Relaxed structures: RuAl(110) on Mg-ended KMgF3(001) (cubic perovskite structure)

The metal film is strained to fit the substrate, and the learned potential PET-MAD placed it. DFT then relaxed the substrate's upper half and the film's two nearest planes, with the rest of the film rigid.

The substrate's slab alone (27 F, 9 K and 9 Mg atoms), relaxed in r2SCAN+rVV10:
45
Lattice="3.9621 3.9621 0 -7.9243 3.9621 0 0 0 30.0765" pbc="T T F"
F -1.981 1.981 5.5
F 1.981 1.981 5.5
F -1.981 5.943 5.5
K 0 0 5.567
K -3.962 3.962 5.567
K 0 3.962 5.567
F -3.962 1.981 7.494
Mg -1.981 1.981 7.466
F 0 1.981 7.494
Mg 1.981 1.981 7.466
F -5.943 3.962 7.494
F -1.981 3.962 7.494
F 1.981 3.962 7.494
F -3.962 5.943 7.494
Mg -1.981 5.943 7.466
K 0 0 9.465
F -1.981 1.981 9.465
F 1.981 1.981 9.465
K -3.962 3.962 9.465
K 0 3.962 9.465
F -1.981 5.943 9.465
Mg -1.981 1.981 11.44
Mg 1.981 1.981 11.44
Mg -1.981 5.943 11.44
F -3.962 1.981 11.457
F 0 1.981 11.457
F -5.943 3.962 11.456
F -1.981 3.962 11.456
F 1.981 3.962 11.456
F -3.962 5.943 11.457
F -1.981 1.981 13.423
F 1.981 1.981 13.423
F -1.981 5.943 13.423
K 0 0 13.481
K -3.962 3.962 13.481
K 0 3.962 13.481
Mg -1.981 1.981 15.359
Mg 1.981 1.981 15.359
Mg -1.981 5.943 15.359
F -3.962 1.981 15.472
F 0 1.981 15.472
F -5.943 3.962 15.472
F -1.981 3.962 15.472
F 1.981 3.962 15.472
F -3.962 5.943 15.472

The strained film alone (16 Al and 16 Ru atoms), relaxed in r2SCAN+rVV10:
32
Lattice="3.9621 3.9621 0 -7.9243 3.9621 0 0 0 30.0765" pbc="T T F"
Ru -0.482 1.607 17.637
Al -2.958 2.102 17.574
Ru 1.499 3.588 17.637
Al -0.977 4.083 17.574
Ru -3.453 4.578 17.637
Al -5.93 5.074 17.574
Ru -1.472 6.559 17.637
Al -3.949 7.055 17.574
Al 0.509 2.597 19.781
Ru -1.967 3.092 19.758
Al -4.444 3.587 19.781
Ru -6.92 4.082 19.758
Al 2.49 4.578 19.781
Ru 0.014 5.073 19.758
Al -2.463 5.568 19.781
Ru -4.939 6.063 19.758
Ru -0.482 1.606 21.902
Al -2.958 2.101 21.902
Ru 1.499 3.587 21.902
Al -0.977 4.082 21.902
Ru -3.454 4.577 21.902
Al -5.93 5.073 21.902
Ru -1.472 6.559 21.902
Al -3.949 7.054 21.902
Al 0.509 2.596 24.007
Ru -1.968 3.092 24.007
Al -4.444 3.587 24.007
Ru -6.92 4.082 24.007
Al 2.49 4.577 24.007
Ru 0.013 5.073 24.007
Al -2.463 5.568 24.007
Ru -4.939 6.063 24.007
